Relaxed structures from a DFT study of Br on Se's site at the coherent twin boundary on (111) in ZnSe (F-43m)

They can include metastable forms and reference structures, such as a clean host or a free molecule. Learned potentials proposed many of the starting structures, and made any amorphous part.

A guest at one site (BrSe119Zn120, charge +1), relaxed in r2SCAN:
240
Lattice="12.0207 -6.9402 0 0 13.8803 0 0 0 32.7394" pbc="T T T"
Se 6.009 -3.468 2.439
Se 9.998 -3.464 2.43
Br 0 0 2.443
Se 4.022 0.015 2.43
Se 8.014 0 2.435
Se 2.024 3.476 2.43
Se 6.013 3.472 2.439
Se 10.022 3.45 2.43
Se 0 6.938 2.439
Se 4.007 6.94 2.435
Se 7.999 6.955 2.43
Se 1.999 10.39 2.43
Zn 7.999 -4.618 3.287
Zn 2.201 -1.27 3.346
Zn 6.026 -1.16 3.271
Zn 10.013 -1.141 3.271
Zn 4.023 2.322 3.287
Zn 8.003 2.302 3.271
Zn 0 2.541 3.345
Zn 9.821 5.67 3.346
Zn 2.009 5.799 3.271
Zn 5.995 5.78 3.271
Zn 0.001 9.237 3.287
Zn 4.018 9.242 3.271
Se 8.005 -4.621 5.723
Se 1.999 -1.154 5.739
Se 6.009 -1.154 5.716
Se 10.017 -1.159 5.716
Se 0 2.308 5.739
Se 4.017 2.319 5.723
Se 8.017 2.314 5.716
Se 2.005 5.781 5.716
Se 6.013 5.786 5.716
Se 10.023 5.787 5.739
Se 0 9.243 5.723
Se 4.004 9.255 5.716
Zn 9.995 -5.77 6.562
Zn 4.02 -2.321 6.565
Zn 8.012 -2.305 6.556
Zn 2.027 1.17 6.562
Zn 6.019 1.155 6.556
Zn 10.012 1.151 6.556
Zn 0.001 4.642 6.564
Zn 4.01 4.635 6.556
Zn 8.001 4.62 6.565
Zn 2.009 8.091 6.556
Zn 6.003 8.096 6.556
Zn 0.001 11.541 6.562
Se 10.017 -5.783 9.004
Se 4.009 -2.314 9.007
Se 8.014 -2.312 9.003
Se 2.004 1.157 9.004
Se 6.011 1.157 9.003
Se 10.017 1.157 9.003
Se 0 4.628 9.007
Se 4.007 4.628 9.003
Se 8.013 4.626 9.007
Se 2.004 8.097 9.003
Se 6.01 8.097 9.003
Se 0 11.567 9.004
Zn 8.011 -4.625 9.831
Zn 2.005 -1.157 9.832
Zn 6.013 -1.155 9.833
Zn 10.016 -1.155 9.833
Zn 0 2.315 9.832
Zn 4.01 2.315 9.831
Zn 8.014 2.311 9.833
Zn 2.006 5.785 9.833
Zn 6.009 5.785 9.833
Zn 10.016 5.783 9.832
Zn 0 9.25 9.832
Zn 4.007 9.251 9.833
Se 8.014 -4.627 12.274
Se 2.004 -1.156 12.274
Se 6.011 -1.156 12.275
Se 10.018 -1.156 12.275
Se 0 2.313 12.274
Se 4.007 2.314 12.274
Se 8.014 2.313 12.275
Se 2.004 5.784 12.275
Se 6.011 5.784 12.275
Se 10.018 5.784 12.274
Se 0 9.254 12.274
Se 4.007 9.254 12.275
Zn 6.011 -3.47 13.096
Zn 10.017 -3.47 13.096
Zn 0 0 13.096
Zn 4.008 0 13.096
Zn 8.014 0 13.097
Zn 2.004 3.47 13.096
Zn 6.011 3.47 13.097
Zn 10.018 3.47 13.096
Zn 0 6.941 13.096
Zn 4.007 6.94 13.097
Zn 8.014 6.941 13.096
Zn 2.004 10.41 13.096
Se 6.011 -3.47 15.544
Se 10.018 -3.47 15.543
Se 0 0 15.543
Se 4.007 0 15.543
Se 8.014 0 15.544
Se 2.004 3.47 15.543
Se 6.011 3.47 15.544
Se 10.018 3.47 15.543
Se 0 6.94 15.544
Se 4.007 6.94 15.544
Se 8.014 6.94 15.543
Se 2.004 10.411 15.543
Zn 10.018 -5.783 16.361
Zn 4.007 -2.313 16.361
Zn 8.014 -2.313 16.361
Zn 2.004 1.157 16.361
Zn 6.011 1.157 16.361
Zn 10.018 1.157 16.361
Zn 0 4.627 16.361
Zn 4.007 4.627 16.361
Zn 8.014 4.627 16.361
Zn 2.004 8.097 16.361
Zn 6.011 8.097 16.361
Zn 0 11.567 16.361
Se 10.018 -5.783 18.812
Se 4.007 -2.313 18.812
Se 8.014 -2.313 18.812
Se 2.004 1.157 18.812
Se 6.011 1.157 18.813
Se 10.018 1.157 18.813
Se 0 4.627 18.812
Se 4.007 4.627 18.813
Se 8.014 4.627 18.812
Se 2.004 8.097 18.812
Se 6.011 8.097 18.813
Se 0 11.567 18.812
Zn 8.014 -4.627 19.626
Zn 2.004 -1.156 19.626
Zn 6.011 -1.157 19.625
Zn 10.018 -1.157 19.625
Zn 0 2.313 19.626
Zn 4.007 2.314 19.626
Zn 8.014 2.314 19.625
Zn 2.004 5.784 19.625
Zn 6.011 5.784 19.625
Zn 10.018 5.784 19.626
Zn 0 9.254 19.626
Zn 4.007 9.254 19.625
Se 8.014 -4.627 22.081
Se 2.004 -1.156 22.081
Se 6.01 -1.156 22.081
Se 10.018 -1.157 22.081
Se 0 2.313 22.081
Se 4.007 2.314 22.081
Se 8.014 2.314 22.081
Se 2.004 5.783 22.081
Se 6.011 5.784 22.081
Se 10.018 5.784 22.081
Se 0 9.254 22.081
Se 4.007 9.254 22.081
Zn 6.01 -3.47 22.895
Zn 10.018 -3.47 22.896
Zn 0 0 22.896
Zn 4.007 0 22.896
Zn 8.014 0 22.895
Zn 2.004 3.47 22.896
Zn 6.011 3.47 22.895
Zn 10.017 3.47 22.896
Zn 0 6.94 22.895
Zn 4.007 6.94 22.895
Zn 8.014 6.94 22.896
Zn 2.004 10.411 22.896
Se 6.01 -3.47 25.36
Se 10.018 -3.47 25.362
Se 0 0 25.362
Se 4.007 0 25.362
Se 8.014 0 25.36
Se 2.004 3.47 25.362
Se 6.011 3.471 25.36
Se 10.017 3.471 25.362
Se 0 6.94 25.36
Se 4.007 6.94 25.36
Se 8.014 6.94 25.362
Se 2.004 10.411 25.362
Zn 8.014 -4.626 26.166
Zn 2.004 -1.156 26.168
Zn 6.012 -1.156 26.168
Zn 10.017 -1.156 26.168
Zn 0 2.314 26.168
Zn 4.008 2.314 26.166
Zn 8.014 2.313 26.168
Zn 2.004 5.784 26.168
Zn 6.01 5.784 26.168
Zn 10.018 5.784 26.168
Zn 0 9.253 26.166
Zn 4.008 9.253 26.168
Se 8.01 -4.624 28.63
Se 2.004 -1.157 28.634
Se 6.012 -1.156 28.63
Se 10.017 -1.156 28.63
Se 0 2.314 28.634
Se 4.012 2.316 28.63
Se 8.014 2.312 28.63
Se 2.005 5.785 28.63
Se 6.01 5.784 28.63
Se 10.017 5.783 28.634
Se 0 9.249 28.63
Se 4.007 9.253 28.63
Zn 10.011 -5.779 29.422
Zn 4.011 -2.315 29.43
Zn 8.015 -2.311 29.437
Zn 2.011 1.161 29.422
Zn 6.012 1.156 29.437
Zn 10.016 1.156 29.437
Zn 0 4.632 29.43
Zn 4.007 4.629 29.437
Zn 8.01 4.625 29.431
Zn 2.006 8.097 29.437
Zn 6.009 8.096 29.437
Zn 0 11.559 29.422
Se 9.997 -5.771 31.902
Se 4.018 -2.319 31.897
Se 8.014 -2.312 31.902
Se 2.025 1.169 31.902
Se 6.011 1.156 31.902
Se 10.017 1.157 31.902
Se 0 4.639 31.897
Se 4.007 4.628 31.902
Se 8.004 4.621 31.898
Se 2.005 8.097 31.902
Se 6.01 8.096 31.902
Se 0 11.543 31.902
Zn 0 0 32.476
Zn 6.02 -3.475 32.721
Zn 10.025 -3.447 32.705
Zn 4.024 -0.017 32.705
Zn 8.014 0 32.716
Zn 1.997 3.493 32.705
Zn 6.002 3.465 32.721
Zn 9.994 3.465 32.705
Zn 4.007 6.94 32.716
Zn 7.998 6.923 32.705
Zn 0 6.951 32.721
Zn 2.027 10.405 32.705

A guest at one site (BrSe119Zn120, charge +1), relaxed in r2SCAN:
240
Lattice="12.0207 -6.9402 0 0 13.8803 0 0 0 32.7394" pbc="T T T"
Se 6.011 -3.47 2.44
Se 10.018 -3.47 2.44
Se 0 0 2.441
Se 4.007 0 2.44
Se 8.014 0 2.439
Se 2.004 3.47 2.44
Se 6.01 3.47 2.44
Se 10.018 3.47 2.44
Se 0 6.941 2.44
Se 4.007 6.94 2.439
Se 8.014 6.94 2.44
Se 2.004 10.411 2.44
Zn 8.014 -4.627 3.25
Zn 2.004 -1.156 3.25
Zn 6.011 -1.157 3.248
Zn 10.017 -1.156 3.248
Zn 0 2.314 3.25
Zn 4.007 2.313 3.25
Zn 8.014 2.313 3.248
Zn 2.004 5.784 3.248
Zn 6.01 5.784 3.248
Zn 10.018 5.784 3.25
Zn 0 9.254 3.25
Zn 4.007 9.254 3.248
Se 8.014 -4.627 5.709
Se 2.004 -1.157 5.71
Se 6.011 -1.156 5.708
Se 10.017 -1.156 5.708
Se 0 2.314 5.71
Se 4.007 2.314 5.71
Se 8.014 2.313 5.708
Se 2.004 5.784 5.708
Se 6.01 5.784 5.708
Se 10.018 5.784 5.71
Se 0 9.254 5.709
Se 4.007 9.253 5.708
Zn 10.017 -5.783 6.52
Zn 4.008 -2.314 6.517
Zn 8.014 -2.313 6.519
Zn 2.004 1.157 6.52
Zn 6.011 1.157 6.519
Zn 10.017 1.157 6.519
Zn 0 4.628 6.517
Zn 4.007 4.628 6.519
Zn 8.013 4.626 6.517
Zn 2.004 8.097 6.519
Zn 6.01 8.097 6.519
Zn 0 11.567 6.52
Se 10.017 -5.783 8.992
Se 4.012 -2.316 8.988
Se 8.014 -2.312 8.989
Se 2.004 1.157 8.992
Se 6.012 1.156 8.989
Se 10.016 1.156 8.988
Se 0 4.632 8.988
Se 4.007 4.628 8.989
Se 8.01 4.624 8.988
Se 2.005 8.096 8.988
Se 6.009 8.096 8.988
Se 0 11.567 8.992
Zn 8.01 -4.624 9.79
Zn 2.011 -1.161 9.781
Zn 6.012 -1.155 9.797
Zn 10.016 -1.156 9.797
Zn 0 2.322 9.781
Zn 4.011 2.316 9.79
Zn 8.014 2.312 9.797
Zn 2.005 5.784 9.797
Zn 6.009 5.785 9.797
Zn 10.01 5.779 9.782
Zn 0 9.249 9.79
Zn 4.007 9.252 9.797
Se 8.004 -4.621 12.256
Se 2.025 -1.169 12.261
Se 6.011 -1.156 12.261
Se 10.017 -1.156 12.261
Se 0 2.338 12.261
Se 4.017 2.319 12.256
Se 8.014 2.313 12.261
Se 2.005 5.784 12.261
Se 6.01 5.784 12.261
Se 9.997 5.771 12.261
Se 0 9.242 12.256
Se 4.007 9.253 12.261
Zn 0 0 12.834
Zn 6.001 -3.465 13.08
Zn 9.994 -3.465 13.064
Zn 4.023 0.018 13.064
Zn 8.014 0 13.075
Zn 10.025 3.447 13.064
Zn 2.027 3.475 13.064
Zn 6.02 3.475 13.08
Zn 0 6.93 13.08
Zn 4.007 6.94 13.075
Zn 7.998 6.958 13.064
Zn 1.996 10.387 13.064
Se 6.013 -3.471 15.537
Se 10.022 -3.45 15.528
Br 0 0 15.541
Se 4.022 -0.014 15.528
Se 8.014 0 15.533
Se 1.999 3.49 15.528
Se 6.008 3.469 15.537
Se 9.998 3.464 15.528
Se 0 6.943 15.537
Se 4.007 6.94 15.533
Se 7.999 6.926 15.528
Se 2.023 10.405 15.528
Zn 9.821 -5.67 16.444
Zn 4.022 -2.322 16.385
Zn 8.003 -2.302 16.369
Zn 10.013 1.141 16.369
Zn 6.026 1.16 16.369
Zn 2.2 1.27 16.444
Zn 0 4.644 16.385
Zn 4.018 4.638 16.369
Zn 7.999 4.618 16.385
Zn 2.008 8.082 16.369
Zn 5.995 8.1 16.369
Zn 0 11.34 16.444
Se 10.022 -5.786 18.838
Se 4.017 -2.319 18.822
Se 8.017 -2.314 18.815
Se 1.999 1.154 18.838
Se 6.008 1.154 18.815
Se 10.017 1.16 18.815
Se 0 4.638 18.821
Se 4.004 4.626 18.815
Se 8.004 4.621 18.821
Se 2.004 8.1 18.815
Se 6.013 8.095 18.815
Se 0 11.572 18.838
Zn 6.019 -1.155 19.649
Zn 10.012 -1.15 19.649
Zn 8.011 2.306 19.649
Zn 2.009 5.79 19.649
Zn 6.002 5.785 19.649
Zn 4.01 9.246 19.649
Zn 8.001 -4.619 19.658
Zn 2.027 -1.17 19.654
Zn 0 2.34 19.654
Zn 4.02 2.321 19.657
Zn 9.994 5.77 19.654
Zn 0 9.239 19.657
Se 8.014 -4.627 22.094
Se 2.004 -1.157 22.091
Se 6.012 -1.157 22.09
Se 10.017 -1.155 22.09
Se 0 2.314 22.091
Se 4.007 2.313 22.094
Se 8.013 2.312 22.09
Se 2.004 5.785 22.09
Se 6.009 5.783 22.09
Se 10.017 5.783 22.091
Se 0 9.254 22.094
Se 4.008 9.252 22.09
Zn 6.009 -3.469 22.923
Zn 10.016 -3.467 22.923
Zn 0 0 22.921
Zn 4.01 -0.001 22.923
Zn 8.014 0 22.924
Zn 2.004 3.474 22.923
Zn 6.012 3.471 22.923
Zn 10.015 3.468 22.923
Zn 0 6.938 22.923
Zn 4.007 6.94 22.924
Zn 8.01 6.939 22.923
Zn 2.006 10.408 22.923
Se 6.01 -3.47 25.372
Se 10.017 -3.47 25.371
Se 0 0 25.369
Se 4.007 0 25.371
Se 8.014 0 25.373
Se 2.003 3.47 25.371
Se 6.011 3.47 25.372
Se 10.017 3.47 25.371
Se 0 6.94 25.372
Se 4.007 6.94 25.373
Se 8.014 6.94 25.371
Se 2.004 10.41 25.371
Zn 8.014 -4.627 26.195
Zn 2.004 -1.157 26.195
Zn 6.011 -1.157 26.196
Zn 10.017 -1.157 26.196
Zn 0 2.313 26.195
Zn 4.007 2.313 26.195
Zn 8.014 2.313 26.196
Zn 2.004 5.784 26.196
Zn 6.01 5.783 26.196
Zn 10.017 5.783 26.195
Zn 0 9.253 26.195
Zn 4.007 9.254 26.196
Se 8.014 -4.627 28.641
Se 2.003 -1.157 28.641
Se 6.01 -1.157 28.642
Se 10.017 -1.157 28.642
Se 0 2.313 28.641
Se 4.007 2.313 28.641
Se 8.014 2.314 28.642
Se 2.003 5.783 28.642
Se 6.011 5.784 28.642
Se 10.017 5.784 28.641
Se 0 9.254 28.641
Se 4.007 9.254 28.642
Zn 10.017 -5.783 29.459
Zn 4.007 -2.313 29.459
Zn 8.014 -2.313 29.459
Zn 2.004 1.157 29.459
Zn 6.01 1.157 29.459
Zn 10.018 1.157 29.459
Zn 0 4.627 29.459
Zn 4.007 4.627 29.459
Zn 8.014 4.627 29.459
Zn 2.003 8.097 29.459
Zn 6.011 8.097 29.459
Zn 0 11.567 29.459
Se 10.018 -5.783 31.91
Se 4.007 -2.313 31.911
Se 8.014 -2.313 31.91
Se 2.003 1.157 31.91
Se 6.01 1.157 31.911
Se 10.017 1.157 31.91
Se 0 4.627 31.911
Se 4.007 4.627 31.911
Se 8.014 4.627 31.911
Se 2.003 8.097 31.91
Se 6.011 8.097 31.911
Se 0 11.567 31.91
Zn 6.011 -3.47 32.724
Zn 10.018 -3.47 32.724
Zn 0 0 32.724
Zn 4.007 0 32.724
Zn 8.014 0 32.723
Zn 2.004 3.47 32.724
Zn 6.01 3.47 32.724
Zn 10.018 3.47 32.724
Zn 0 6.94 32.724
Zn 4.007 6.94 32.723
Zn 8.014 6.94 32.724
Zn 2.004 10.41 32.724
